Relaxed point defects in BaAs2S4 (P21/c)

Each is one defect in a periodic cell, named by the atoms that it adds and removes. Nearby atoms may have rearranged, and its site needn't be the most stable one. Unless it was free, the lattice is the bulk crystal's, which may come from another functional.

One S vacancy (As32Ba16S63, charge +2), loosely relaxed in r2SCAN+rVV10:
111
Lattice="8.8167 -8.1184 0.0001 8.8167 8.1184 0.0001 -4.1133 0 19.4189" pbc="T T T"
As 5.613 -2.775 0.158
As 14.569 -2.769 0.233
As 8.351 -5.54 0.38
As 8.448 2.371 0.421
S 7.522 6.789 0.758
S 3.897 -1.49 1.092
S 12.805 -1.497 1.061
S 7.16 -1.309 1.086
S 9.644 -4 1.4
S 9.626 4.017 1.417
S 5.808 -4.518 1.545
S 5.783 3.625 1.596
As 0.711 -0.436 2.238
As 5.489 -0.185 2.174
As 13.912 0.008 2.379
As 10.117 -0.252 2.519
S 8.511 -6.752 2.805
S 8.474 1.223 2.833
S 11.946 1.122 2.988
Ba 3.395 -3.741 3.545
Ba 12.234 -3.654 3.607
Ba 7.705 -3.538 3.892
Ba 7.727 4.425 3.931
S 1.14 -1.388 4.196
S 5.483 -1.191 4.169
S 14.334 -1.205 4.214
S 10.043 -1.415 4.458
S 5.531 -5.468 5.291
S 5.461 2.591 5.283
S 10.154 -5.342 5.443
S 10.099 2.841 5.535
Ba 7.831 -7.624 5.842
Ba 7.857 0.479 5.876
Ba 12.178 0.338 6.225
Ba 3.36 0.293 6.29
S 3.596 -2.925 6.745
S 12.414 -2.958 6.799
S 7.093 -2.799 6.881
S 7.033 5.291 6.865
As 5.479 -4.265 7.213
As 5.443 3.797 7.226
As 10.486 -4.142 7.34
As 10.486 4.047 7.398
S 0.89 -0.466 8.119
S 9.751 -0.397 8.177
S 5.961 0.016 8.3
S 14.768 -0.023 8.287
S 2.774 2.499 8.687
S 11.626 2.559 8.704
S 8.152 -5.444 8.991
S 8.173 2.737 9.037
As 7.155 -1.625 9.292
As 7.132 6.431 9.278
As 1.021 1.224 9.581
As 9.885 1.294 9.628
As 12.466 -1.276 9.792
As 3.67 -1.246 9.826
As 6.374 -6.509 10.108
As 6.406 1.681 10.146
S 5.374 -2.677 10.422
S 5.35 5.389 10.382
S 1.924 -2.52 10.719
S 10.718 -2.541 10.696
S -1.244 -0.033 11.107
S 7.606 0.016 11.112
S 3.78 0.445 11.273
S 12.602 0.406 11.254
As 3.04 -4.028 12.023
As 3.036 4.073 11.982
As 8.046 -3.859 12.186
As 8.07 4.301 12.191
S 6.45 -5.345 12.531
S 6.478 2.801 12.526
S 1.108 2.918 12.606
S 9.923 2.949 12.644
Ba 1.37 -0.34 13.222
Ba 10.182 -0.337 13.211
Ba 5.692 -0.5 13.512
Ba 5.671 7.632 13.56
S 3.427 -2.843 13.905
S 3.436 5.259 13.863
S 7.995 -2.66 14.123
S 7.998 5.487 14.132
S 12.284 1.392 15.047
S 3.513 1.358 15.077
S -0.756 1.242 15.193
S 8.052 1.217 15.203
Ba 5.738 -4.554 15.461
Ba 5.773 3.58 15.485
Ba 1.332 3.758 15.778
Ba 10.094 3.745 15.851
S 5.151 -1.292 16.535
S 1.582 -1.101 16.543
S 10.386 -1.138 16.493
S 5.055 6.828 16.589
As 3.49 0.181 16.99
As 12.248 0.192 16.961
As 8.457 0.042 17.064
As -0.373 0.078 17.061
S 7.599 4.476 17.904
S 3.924 -3.871 18.029
S 7.522 -3.527 17.976
S 3.897 4.031 17.996
S 0.682 1.678 18.348
S 9.551 1.563 18.387
S 6.025 -6.664 18.598
S 6.108 1.308 18.749
As 5.528 -2.47 18.757
As 5.245 5.59 18.882
As -1.113 2.725 19.382
As 7.792 2.752 19.362

One S vacancy (As32Ba16S63, charge -2), loosely relaxed in r2SCAN+rVV10:
111
Lattice="8.8167 -8.1184 0.0001 8.8167 8.1184 0.0001 -4.1133 0 19.4189" pbc="T T T"
As 5.724 -2.844 0.084
As 14.562 -2.816 0.053
As 8.483 2.403 0.448
As 8.431 -5.718 0.515
S 7.394 -1.359 0.621
S 7.457 6.727 0.621
S 3.969 -1.581 1.001
S 12.823 -1.536 0.965
S 9.622 -4.031 1.431
S 9.683 4.043 1.411
S 5.864 3.638 1.531
S 5.888 -4.471 1.601
As 5.088 -0.053 2.288
As 13.935 -0.019 2.281
As 1.285 -0.254 2.441
As 10.123 -0.25 2.471
S 8.51 -6.881 2.848
S 8.513 1.222 2.835
S 3.15 1.108 2.866
S 11.986 1.119 2.882
Ba 12.262 -3.72 3.504
Ba 3.436 -3.744 3.57
Ba 7.76 -3.591 3.949
Ba 7.758 4.492 3.858
S 14.335 -1.2 4.139
S 5.48 -1.214 4.167
S 1.238 -1.422 4.372
S 10.087 -1.409 4.406
S 5.543 2.609 5.222
S 5.576 -5.467 5.284
S 10.13 -5.253 5.443
S 10.115 2.843 5.535
Ba 7.835 0.454 5.871
Ba 7.839 -7.713 6.008
Ba 3.316 0.381 6.073
Ba 12.196 0.401 6.165
S 12.483 -2.885 6.668
S 7.205 5.328 6.748
S 3.613 -2.922 6.81
S 7.144 -2.71 6.869
As 5.602 3.916 7.117
As 5.604 -4.209 7.2
As 10.54 -4.001 7.282
As 10.483 4.081 7.385
S 9.814 -0.376 8.127
S 5.689 0.085 8.149
S 1.143 -0.469 8.207
S 14.549 -0.023 8.245
S 8.112 -5.578 8.621
S 2.804 2.618 8.605
S 11.547 2.593 8.78
S 8.021 2.576 8.977
As 1.046 1.339 9.504
As 9.831 1.263 9.609
As 6.264 -6.603 9.711
As 6.935 -0.945 9.681
As 12.499 -1.306 9.824
As 3.486 -1.26 9.912
As 6.182 1.57 10.013
As 7.297 6.096 10.064
S 10.633 -2.528 10.808
S 5.479 -2.316 10.769
S 5.242 5.444 10.83
S 1.845 -2.584 10.876
S -1.231 -0.05 11.106
S 12.529 0.442 11.207
S 3.579 0.53 11.231
As 8.178 4.246 12.049
As 3.166 -4.078 12.127
As 2.897 4.063 12.087
As 7.908 -3.904 12.223
S 6.58 2.679 12.417
S 6.355 -5.379 12.627
S 0.985 2.916 12.741
S 10.277 2.792 12.819
Ba 1.294 -0.349 13.265
Ba 10.257 -0.347 13.276
Ba 5.653 -0.399 13.457
Ba 5.661 7.637 13.498
S 3.478 -2.776 13.963
S 3.358 5.254 13.967
S 7.979 5.443 13.985
S 7.953 -2.537 14.078
S 3.441 1.418 14.997
S 12.336 1.381 15.107
S 8.052 1.199 15.193
S -0.823 1.197 15.281
Ba 5.785 3.586 15.38
Ba 5.779 -4.459 15.5
Ba 10.133 3.744 15.834
Ba 1.247 3.743 15.899
S 1.545 -1.115 16.508
S 10.391 -1.116 16.504
S 5.041 -1.205 16.558
S 5.047 6.82 16.59
As 3.416 0.244 16.933
As 12.28 0.206 17.01
As -0.397 0.017 17.135
As 8.45 0.031 17.075
S 7.629 4.439 17.754
S 7.651 -3.658 17.863
S 3.884 -4.085 17.99
S 3.945 3.994 17.952
S 0.724 1.536 18.434
S 9.563 1.556 18.368
S 6.099 -6.78 18.807
S 6.153 1.32 18.777
As 5.073 -2.431 18.944
As 5.135 5.671 18.885
As -1.021 2.802 19.349
As 7.817 2.819 19.285

One S vacancy (As32Ba16S63, charge +1, atomic moments summing to 0.5 μB), loosely relaxed in r2SCAN+rVV10:
111
Lattice="8.8167 -8.1184 0.0001 8.8167 8.1184 0.0001 -4.1133 0 19.4189" pbc="T T T"
As 2.984 2.663 0.012
As 5.663 -2.821 0.149
As 14.479 -2.831 0.113
As 8.433 2.394 0.381
As 8.337 -5.677 0.496
S 7.355 6.721 0.694
S 12.735 -1.542 1.022
S 3.932 -1.552 1.065
S 7.182 -1.328 1.093
S 9.626 -4.06 1.415
S 9.61 4.041 1.402
S 5.819 -4.552 1.566
S 5.802 3.627 1.581
As 5.479 -0.21 2.147
As 13.857 -0.021 2.317
As 10.083 -0.242 2.498
As 1.349 -0.083 2.464
S 8.415 -6.855 2.762
S 8.477 1.256 2.829
S 11.926 1.117 2.957
Ba 3.397 -3.727 3.542
Ba 12.231 -3.677 3.555
Ba 7.722 -3.581 3.896
Ba 7.738 4.571 3.861
S 5.501 -1.206 4.152
S 14.285 -1.199 4.184
S 1.263 -1.328 4.335
S 10.031 -1.418 4.436
S 5.499 2.63 5.235
S 5.524 -5.469 5.308
S 10.155 -5.344 5.429
S 10.089 2.872 5.517
Ba 7.838 -7.63 5.813
Ba 7.852 0.501 5.838
Ba 3.373 0.301 6.241
Ba 12.163 0.337 6.198
S 12.413 -2.961 6.762
S 3.619 -2.93 6.762
S 7.084 -2.796 6.887
S 7.04 5.305 6.853
As 5.48 -4.278 7.237
As 5.45 3.801 7.189
As 10.489 -4.141 7.32
As 10.491 4.059 7.387
S 0.897 -0.436 8.114
S 9.732 -0.384 8.155
S 5.965 0.033 8.292
S 14.772 -0.01 8.275
S 2.779 2.505 8.672
S 11.614 2.554 8.69
S 8.156 -5.432 9.006
S 8.172 2.744 9.05
As 7.153 -1.622 9.268
As 7.131 6.435 9.253
As 1.03 1.237 9.585
As 9.877 1.291 9.622
As 12.463 -1.278 9.782
As 3.67 -1.236 9.82
As 6.379 -6.511 10.116
As 6.404 1.683 10.162
S 5.373 -2.675 10.401
S 5.349 5.385 10.351
S 1.922 -2.507 10.717
S 10.72 -2.539 10.702
S -1.244 -0.036 11.111
S 7.599 0.018 11.121
S 3.789 0.442 11.284
S 12.612 0.392 11.253
As 3.03 -4.02 12.021
As 3.036 4.078 12.001
As 8.048 -3.85 12.2
As 8.06 4.317 12.199
S 6.453 -5.338 12.536
S 6.464 2.821 12.545
S 1.108 2.93 12.638
S 9.913 2.962 12.645
Ba 1.368 -0.323 13.24
Ba 10.177 -0.33 13.207
Ba 5.697 -0.47 13.545
Ba 5.674 7.644 13.579
S 3.423 -2.827 13.894
S 3.433 5.26 13.878
S 7.989 -2.655 14.137
S 8.004 5.496 14.14
S 12.274 1.414 14.992
S 3.511 1.382 15.104
S -0.764 1.245 15.226
S 8.052 1.22 15.209
Ba 5.717 -4.542 15.462
Ba 5.801 3.6 15.55
Ba 1.318 3.763 15.841
Ba 10.11 3.733 15.873
S 5.146 -1.302 16.537
S 1.579 -1.106 16.543
S 10.379 -1.126 16.455
S 5.027 6.851 16.573
As 12.245 0.212 16.917
As 3.499 0.166 17
As -0.382 0.048 17.079
As 8.452 0.026 17.064
S 7.708 4.469 17.88
S 3.901 -3.962 18.029
S 7.471 -3.611 17.992
S 3.884 4.057 18.005
S 9.563 1.514 18.396
S 0.667 1.631 18.385
S 6.019 -6.763 18.696
S 6.095 1.346 18.702
As 5.474 -2.572 18.783
As 5.056 5.701 19.05
As 7.817 2.769 19.314

One Ba vacancy (As32Ba15S64, charge -2), loosely relaxed in r2SCAN+rVV10:
111
Lattice="8.8167 -8.1184 0.0001 8.8167 8.1184 0.0001 -4.1133 0 19.4189" pbc="T T T"
As 5.746 -2.861 0.095
As 14.523 -2.822 0.092
As 8.429 2.397 0.465
As 8.465 -5.831 0.615
S 7.413 -1.37 0.605
S 7.399 6.772 0.629
S 12.761 -1.559 0.948
S 4.001 -1.578 0.999
S 9.604 -4.058 1.439
S 9.59 4.072 1.432
S 5.908 -4.491 1.605
S 5.887 3.662 1.599
As 5.139 -0.086 2.313
As 13.876 -0.089 2.333
As 1.372 -0.268 2.406
As 10.081 -0.276 2.477
S 8.562 -6.91 2.808
S 8.503 1.247 2.813
S 3.21 1.094 2.886
S 11.938 1.071 2.916
Ba 3.431 -3.779 3.522
Ba 12.226 -3.746 3.536
Ba 7.723 4.678 3.948
Ba 7.774 -3.786 4.027
S 5.494 -1.255 4.193
S 14.197 -1.283 4.167
S 1.309 -1.446 4.292
S 10.018 -1.444 4.412
S 5.48 -5.505 5.315
S 5.534 2.646 5.339
S 10.157 -5.268 5.513
S 10.073 2.835 5.516
Ba 7.816 0.455 5.799
Ba 3.193 0.332 6.149
Ba 12.25 0.29 6.192
S 3.556 -2.941 6.79
S 12.451 -2.961 6.859
S 6.999 -2.794 6.895
S 7.01 5.337 6.929
As 5.415 -4.335 7.205
As 5.474 3.797 7.298
As 10.491 -4.105 7.377
As 10.453 4.023 7.386
S 0.793 -0.376 8.138
S 9.734 -0.406 8.1
S 14.908 0.074 8.228
S 5.932 0.012 8.283
S 2.782 2.494 8.692
S 11.594 2.527 8.698
S 8.154 2.694 9.042
S 8.175 -5.326 9.144
As 7.096 -1.683 9.24
As 7.241 6.522 9.183
As 1.017 1.249 9.613
As 9.866 1.237 9.591
As 3.617 -1.243 9.784
As 12.542 -1.236 9.805
As 6.413 -6.49 10.059
As 6.384 1.623 10.125
S 5.32 -2.714 10.346
S 5.385 5.454 10.416
S 1.887 -2.515 10.708
S 10.741 -2.502 10.69
S -1.227 0.013 11.138
S 7.564 -0.026 11.124
S 3.788 0.4 11.282
S 12.592 0.432 11.289
As 3.021 -4.007 12.025
As 3.029 4.123 12.001
As 8.013 -3.817 12.22
As 8.038 4.313 12.189
S 6.454 2.814 12.55
S 6.421 -5.285 12.604
S 1.087 2.988 12.675
S 9.906 2.971 12.657
Ba 1.334 -0.275 13.207
Ba 10.158 -0.311 13.208
Ba 5.688 -0.431 13.592
Ba 5.687 7.691 13.567
S 3.409 -2.8 13.883
S 3.427 5.314 13.878
S 7.998 5.513 14.119
S 7.994 -2.591 14.156
S 12.282 1.444 14.999
S 3.471 1.46 14.991
S 8.046 1.256 15.234
S -0.778 1.244 15.257
Ba 5.763 -4.472 15.536
Ba 5.774 3.641 15.502
Ba 1.3 3.765 15.889
Ba 10.122 3.769 15.905
S 1.579 -1.085 16.459
S 10.378 -1.083 16.471
S 5.062 -1.2 16.563
S 5.018 6.884 16.574
As 3.447 0.257 16.921
As 12.243 0.261 16.932
As -0.358 0.04 17.108
As 8.437 0.05 17.089
S 7.679 -3.68 17.834
S 7.654 4.461 17.83
S 3.859 -4.099 17.961
S 3.899 4.033 17.982
S 0.762 1.54 18.422
S 9.553 1.544 18.416
S 6.134 -6.794 18.803
S 6.116 1.347 18.784
As 5.051 -2.491 18.952
As 5.065 5.691 18.976
As -1.001 2.794 19.33
As 7.804 2.81 19.32

One Ba vacancy (As32Ba15S64, charge -1, atomic moments summing to 0.7 μB), loosely relaxed in r2SCAN+rVV10:
111
Lattice="8.8167 -8.1184 0.0001 8.8167 8.1184 0.0001 -4.1133 0 19.4189" pbc="T T T"
As 5.75 -2.864 0.102
As 14.522 -2.818 0.097
As 8.429 2.394 0.458
As 8.469 -5.834 0.606
S 7.418 -1.374 0.615
S 7.401 6.772 0.642
S 4.004 -1.581 1.002
S 12.759 -1.557 0.954
S 9.605 -4.062 1.436
S 9.59 4.068 1.431
S 5.904 -4.499 1.606
S 5.88 3.66 1.597
As 5.148 -0.092 2.31
As 13.876 -0.091 2.337
As 1.377 -0.27 2.414
As 10.082 -0.275 2.48
S 8.578 -6.902 2.812
S 8.508 1.252 2.814
S 3.221 1.092 2.876
S 11.94 1.072 2.913
Ba 3.427 -3.78 3.518
Ba 12.218 -3.746 3.527
Ba 7.727 4.688 3.936
Ba 7.774 -3.779 4.019
S 5.502 -1.262 4.196
S 14.192 -1.289 4.174
S 1.312 -1.445 4.303
S 10.02 -1.443 4.417
S 5.485 -5.504 5.32
S 5.539 2.664 5.348
S 10.155 -5.28 5.514
S 10.07 2.84 5.516
Ba 7.819 0.458 5.794
Ba 3.221 0.327 6.117
Ba 12.243 0.299 6.174
S 3.56 -2.94 6.8
S 12.445 -2.959 6.89
S 7.003 -2.801 6.913
S 6.98 5.369 6.948
As 5.413 -4.343 7.208
As 5.467 3.795 7.307
As 10.502 -4.129 7.375
As 10.458 4.024 7.383
S 0.784 -0.366 8.104
S 9.739 -0.408 8.106
S 14.934 0.08 8.227
S 5.92 0.01 8.284
S 2.807 2.482 8.694
S 11.594 2.529 8.699
S 8.15 2.697 9.036
S 8.179 -5.322 9.151
As 7.092 -1.673 9.247
As 7.225 6.515 9.209
As 1.027 1.247 9.574
As 9.863 1.241 9.587
As 3.603 -1.244 9.792
As 12.536 -1.217 9.81
As 6.426 -6.488 10.059
As 6.381 1.633 10.119
S 5.31 -2.703 10.344
S 5.394 5.472 10.415
S 1.87 -2.51 10.709
S 10.742 -2.49 10.681
S -1.214 0.027 11.135
S 7.556 -0.014 11.122
S 3.759 0.407 11.275
S 12.596 0.445 11.292
As 3.008 -4.001 12.024
As 3.024 4.131 12
As 8.021 -3.804 12.203
As 8.037 4.311 12.19
S 6.45 2.814 12.54
S 6.429 -5.287 12.564
S 1.088 2.982 12.633
S 9.904 2.97 12.652
Ba 1.339 -0.29 13.248
Ba 10.153 -0.305 13.221
Ba 5.683 -0.431 13.596
Ba 5.687 7.679 13.584
S 3.413 -2.805 13.882
S 3.417 5.312 13.878
S 7.993 -2.603 14.138
S 7.995 5.507 14.116
S 12.283 1.44 14.994
S 3.469 1.456 14.991
S -0.776 1.247 15.247
S 8.042 1.254 15.232
Ba 5.764 -4.485 15.537
Ba 5.775 3.631 15.511
Ba 1.302 3.759 15.894
Ba 10.124 3.763 15.914
S 1.575 -1.09 16.473
S 10.373 -1.086 16.474
S 5.056 -1.212 16.562
S 5.013 6.876 16.576
As 3.448 0.251 16.922
As 12.24 0.257 16.93
As -0.36 0.041 17.106
As 8.435 0.049 17.093
S 7.681 -3.679 17.834
S 7.656 4.463 17.836
S 3.867 -4.103 17.968
S 3.898 4.035 17.987
S 0.761 1.536 18.42
S 9.553 1.543 18.416
S 6.134 -6.8 18.799
S 6.113 1.346 18.778
As 5.055 -2.493 18.963
As 5.066 5.69 18.986
As -1.001 2.79 19.327
As 7.803 2.807 19.321

One As vacancy (As31Ba16S64, charge -3), loosely relaxed in r2SCAN+rVV10:
111
Lattice="8.8167 -8.1184 0.0001 8.8167 8.1184 0.0001 -4.1133 0 19.4189" pbc="T T T"
As 5.698 -2.761 0.144
As 14.53 -2.746 0.103
As 8.478 -5.37 0.183
As 8.437 2.405 0.384
S 7.458 6.792 0.752
S 12.782 -1.505 1.019
S 3.873 -1.516 1.116
S 7.17 -1.359 1.145
S 9.764 -3.87 1.239
S 9.618 4.048 1.421
S 5.689 -4.551 1.51
S 5.817 3.67 1.541
As 5.367 -0.195 2.219
As 13.896 -0.016 2.352
As 10.093 -0.261 2.455
As 1.164 -0.034 2.58
S 8.511 1.263 2.822
S 8.265 -6.82 2.993
S 11.94 1.115 2.951
S 3.029 1.151 2.992
Ba 12.111 -3.837 3.423
Ba 3.391 -3.673 3.519
Ba 7.766 -3.663 3.649
Ba 7.694 4.569 3.85
S 5.523 -1.285 4.22
S 14.235 -1.252 4.206
S 10.026 -1.45 4.395
S 1.172 -1.452 4.462
S 5.501 -5.48 5.298
S 5.523 2.648 5.301
S 10.062 2.829 5.514
S 10.029 -5.257 5.602
Ba 7.817 -7.684 5.831
Ba 7.802 0.417 5.753
Ba 3.306 0.331 6.042
Ba 12.149 0.301 6.135
S 3.593 -2.955 6.771
S 12.413 -2.957 6.765
S 7.064 -2.862 6.875
S 7.055 5.303 6.903
As 5.436 -4.335 7.225
As 5.443 3.812 7.233
As 10.469 -4.071 7.43
As 10.474 4.014 7.37
S 9.706 -0.424 8.084
S 0.925 -0.378 8.178
S 5.942 -0.023 8.261
S 14.735 0.046 8.325
S 2.789 2.529 8.723
S 11.594 2.495 8.674
S 8.164 2.674 9.044
S 8.165 -5.392 9.144
As 7.13 -1.722 9.165
As 7.116 6.496 9.247
As 9.856 1.217 9.586
As 1.07 1.267 9.668
As 3.655 -1.305 9.768
As 12.483 -1.237 9.822
As 6.405 1.578 10.158
As 6.404 -6.443 10.272
S 5.37 -2.762 10.32
S 5.35 5.407 10.355
S 1.922 -2.56 10.712
S 10.742 -2.515 10.737
S 7.604 -0.056 11.126
S -1.236 -0.024 11.179
S 3.809 0.348 11.255
S 12.638 0.39 11.336
As 3.038 -4.062 12.033
As 3.054 4.094 12.033
As 8.075 -3.817 12.222
As 8.046 4.289 12.177
S 6.444 2.806 12.532
S 6.469 -5.296 12.618
S 9.902 2.928 12.628
S 1.127 2.945 12.66
Ba 1.397 -0.338 13.278
Ba 10.188 -0.329 13.263
Ba 5.698 -0.487 13.615
Ba 5.732 7.701 13.684
S 3.441 -2.872 13.88
S 3.469 5.279 13.894
S 8.034 -2.655 14.146
S 8.002 5.468 14.106
S 3.53 1.421 14.975
S 12.316 1.423 14.966
S -0.701 1.216 15.222
S 8.055 1.204 15.211
Ba 5.813 3.565 15.567
Ba 5.777 -4.459 15.808
Ba 1.354 3.68 15.898
Ba 10.124 3.689 15.914
S 1.641 -1.156 16.437
S 5.206 -1.294 16.544
S 10.39 -1.113 16.467
S 5.006 6.853 16.599
As 3.597 0.107 16.893
As 12.252 0.261 16.919
As -0.273 0.022 17.108
As 8.422 -0.018 17.077
S 3.614 -4.074 17.949
S 7.908 -3.546 17.861
S 7.709 4.451 17.856
S 3.917 4.086 18.017
S 6.138 -6.562 18.406
S 0.828 1.52 18.388
S 9.531 1.483 18.392
S 6.075 1.342 18.702
As 5.086 5.738 19.07
As 7.807 -5.266 19.261
As 7.817 2.767 19.311

One As vacancy (As31Ba16S64, charge -2, atomic moments summing to 0.7 μB), loosely relaxed in r2SCAN+rVV10:
111
Lattice="8.8167 -8.1184 0.0001 8.8167 8.1184 0.0001 -4.1133 0 19.4189" pbc="T T T"
As 14.525 -2.735 0.094
As 5.653 -2.745 0.187
As 8.638 -5.237 0.253
As 8.433 2.393 0.375
S 7.456 6.78 0.755
S 12.766 -1.504 1.015
S 3.865 -1.496 1.122
S 7.149 -1.342 1.148
S 9.824 -3.735 1.29
S 9.621 4.03 1.408
S 5.676 -4.535 1.544
S 5.798 3.666 1.519
As 5.365 -0.162 2.227
As 13.871 0.005 2.326
As 10.082 -0.242 2.465
As 1.211 0.015 2.468
S 8.289 -6.736 2.803
S 8.487 1.269 2.823
S 11.927 1.135 2.947
S 3.044 1.199 2.956
Ba 12.152 -3.782 3.488
Ba 3.369 -3.659 3.535
Ba 7.74 -3.591 3.683
Ba 7.688 4.571 3.827
S 5.507 -1.25 4.224
S 14.248 -1.213 4.189
S 1.131 -1.367 4.342
S 10.023 -1.418 4.41
S 5.482 -5.45 5.28
S 5.517 2.656 5.299
S 10.049 2.856 5.516
S 10.025 -5.238 5.561
Ba 7.796 -7.626 5.747
Ba 7.801 0.448 5.785
Ba 3.292 0.346 6.034
Ba 12.144 0.322 6.148
S 3.57 -2.931 6.781
S 12.406 -2.946 6.77
S 7.053 -2.848 6.874
S 7.048 5.322 6.874
As 5.42 -4.312 7.217
As 5.447 3.826 7.229
As 10.463 -4.075 7.414
As 10.46 4.023 7.387
S 0.879 -0.378 8.101
S 9.705 -0.43 8.096
S 5.927 -0.025 8.279
S 14.762 0.052 8.293
S 2.783 2.513 8.691
S 11.583 2.501 8.679
S 8.147 2.663 9.047
S 8.175 -5.391 9.134
As 7.121 -1.719 9.183
As 7.134 6.494 9.217
As 1.059 1.241 9.62
As 9.847 1.217 9.592
As 3.654 -1.298 9.796
As 12.49 -1.245 9.811
As 6.409 -6.462 10.242
As 6.386 1.566 10.175
S 5.356 -2.774 10.317
S 5.365 5.409 10.339
S 1.915 -2.559 10.728
S 10.751 -2.528 10.725
S 7.585 -0.071 11.142
S -1.224 -0.033 11.156
S 3.831 0.339 11.3
S 12.639 0.388 11.321
As 3.027 -4.073 12.039
As 3.064 4.08 12.019
As 8.086 -3.843 12.228
As 8.043 4.268 12.189
S 6.479 -5.321 12.613
S 6.443 2.786 12.553
S 1.141 2.917 12.644
S 9.901 2.91 12.644
Ba 10.19 -0.346 13.249
Ba 1.401 -0.358 13.276
Ba 5.726 7.662 13.649
Ba 5.706 -0.532 13.66
S 3.445 -2.901 13.9
S 3.472 5.257 13.889
S 8.009 5.454 14.119
S 8.05 -2.689 14.164
S 3.545 1.364 15.037
S 12.321 1.405 14.975
S -0.715 1.189 15.248
S 8.053 1.177 15.226
Ba 5.817 3.551 15.574
Ba 5.811 -4.539 15.752
Ba 1.375 3.66 15.882
Ba 10.124 3.667 15.913
S 1.61 -1.183 16.46
S 10.403 -1.133 16.461
S 5.12 -1.412 16.618
S 5.035 6.859 16.602
As 12.256 0.237 16.924
As 3.563 0.066 16.952
As -0.294 -0.019 17.117
As 8.444 -0.034 17.093
S 7.912 -3.613 17.857
S 7.714 4.447 17.859
S 3.705 -4.043 17.993
S 3.906 4.085 18.011
S 0.827 1.472 18.411
S 9.55 1.479 18.399
S 6.1 -6.576 18.556
S 6.071 1.334 18.681
As 5.086 5.723 19.061
As -0.914 2.824 19.294
As 7.812 2.756 19.305

One interstitial S atom (As32Ba16S65, charge -2), relaxed in r2SCAN+rVV10:
113
Lattice="8.8167 -8.1184 0.0001 8.8167 8.1184 0.0001 -4.1133 0 19.4189" pbc="T T T"
As 5.747 -2.891 0.177
As 8.55 2.681 0.371
As 8.488 -5.801 0.525
As 5.693 5.192 0.549
S 7.435 -1.463 0.789
S 3.996 -1.612 1.08
S 12.666 -1.646 1.287
S 9.705 -4.07 1.469
S 9.86 4.035 1.494
S 5.859 -4.576 1.64
S 7.366 6.219 1.693
S 5.699 3.339 1.764
As 5.117 -0.126 2.395
As 13.877 -0.154 2.496
As 1.346 -0.347 2.558
As 10.063 -0.252 2.625
S 8.584 -6.917 2.86
S 8.402 1.145 2.937
S 3.173 1.013 3.019
S 11.936 1.068 3.076
Ba 3.44 -3.835 3.589
Ba 12.219 -3.834 3.678
Ba 7.757 -3.648 3.92
Ba 7.824 4.2 3.978
S 5.493 -1.32 4.266
S 14.254 -1.324 4.382
S 1.248 -1.536 4.486
S 10.068 -1.516 4.537
S 5.563 -5.559 5.359
S 5.515 2.502 5.431
S 10.077 -5.381 5.59
S 10.158 2.734 5.655
Ba 7.842 -7.773 5.796
Ba 7.863 0.338 5.888
Ba 3.36 0.207 6.261
Ba 12.185 0.249 6.283
S 12.426 -3.065 6.83
S 3.649 -3.031 6.839
S 7.106 -2.874 6.929
S 7.07 5.205 6.923
As 5.523 -4.369 7.286
As 5.471 3.721 7.333
As 10.48 -4.184 7.452
As 10.518 3.992 7.483
S 0.883 -0.46 8.138
S 9.745 -0.409 8.24
S 5.934 -0.003 8.305
S 14.816 -0.044 8.267
S 2.79 2.436 8.752
S 11.624 2.511 8.82
S 8.188 -5.46 9.054
S 8.166 2.7 9.103
As 7.084 -1.642 9.333
As 7.16 6.395 9.258
As 1.031 1.18 9.641
As 12.478 -1.345 9.662
As 9.867 1.262 9.702
As 3.601 -1.296 9.854
As 6.388 -6.522 10.136
As 6.347 1.681 10.202
S 5.355 5.346 10.307
S 5.33 -2.724 10.405
S 10.747 -2.572 10.638
S 1.923 -2.536 10.778
S -1.252 -0.055 11.125
S 12.615 0.325 11.107
S 7.497 -0.004 11.171
S 3.79 0.414 11.299
As 3.045 4.085 12.003
As 8.074 -3.791 12.13
As 7.992 4.407 12.116
As 3.04 -4.142 12.197
S 6.489 -5.285 12.479
S 6.418 2.87 12.513
S 1.099 2.968 12.621
S 9.788 3.029 12.642
Ba 10.163 -0.216 13.073
Ba 1.34 -0.305 13.232
Ba 5.61 7.768 13.534
Ba 5.639 -0.413 13.653
S 3.403 5.321 13.84
S 3.409 -2.753 13.927
S 7.969 -2.613 14.06
S 7.939 5.54 14.071
S 12.28 1.827 14.213
S 7.953 1.306 15.126
S 3.447 1.484 15.057
S -0.768 1.266 15.209
Ba 5.706 -4.512 15.461
Ba 5.727 3.718 15.607
Ba 10.14 3.716 15.796
Ba 1.26 3.788 15.888
S 10.326 -1.027 16.153
S 1.554 -1.114 16.47
S 5.016 7.017 16.49
S 5.02 -1.25 16.604
As 12.15 0.327 16.726
As 8.416 0.085 16.944
As 3.421 0.225 16.958
As -0.378 0.043 17.059
S 7.727 4.679 17.748
S 7.658 -3.691 17.856
S 3.906 -4.141 18.037
S 3.785 4.344 18.128
S 9.496 1.601 18.251
S 0.742 1.513 18.4
S 6.061 1.613 18.45
S 6.131 -6.824 18.815
S 11.878 -0.229 18.922
As 5.1 -2.522 19.066
As 7.777 2.974 19.146
As 4.661 6.294 19.09
As -0.993 2.773 19.345
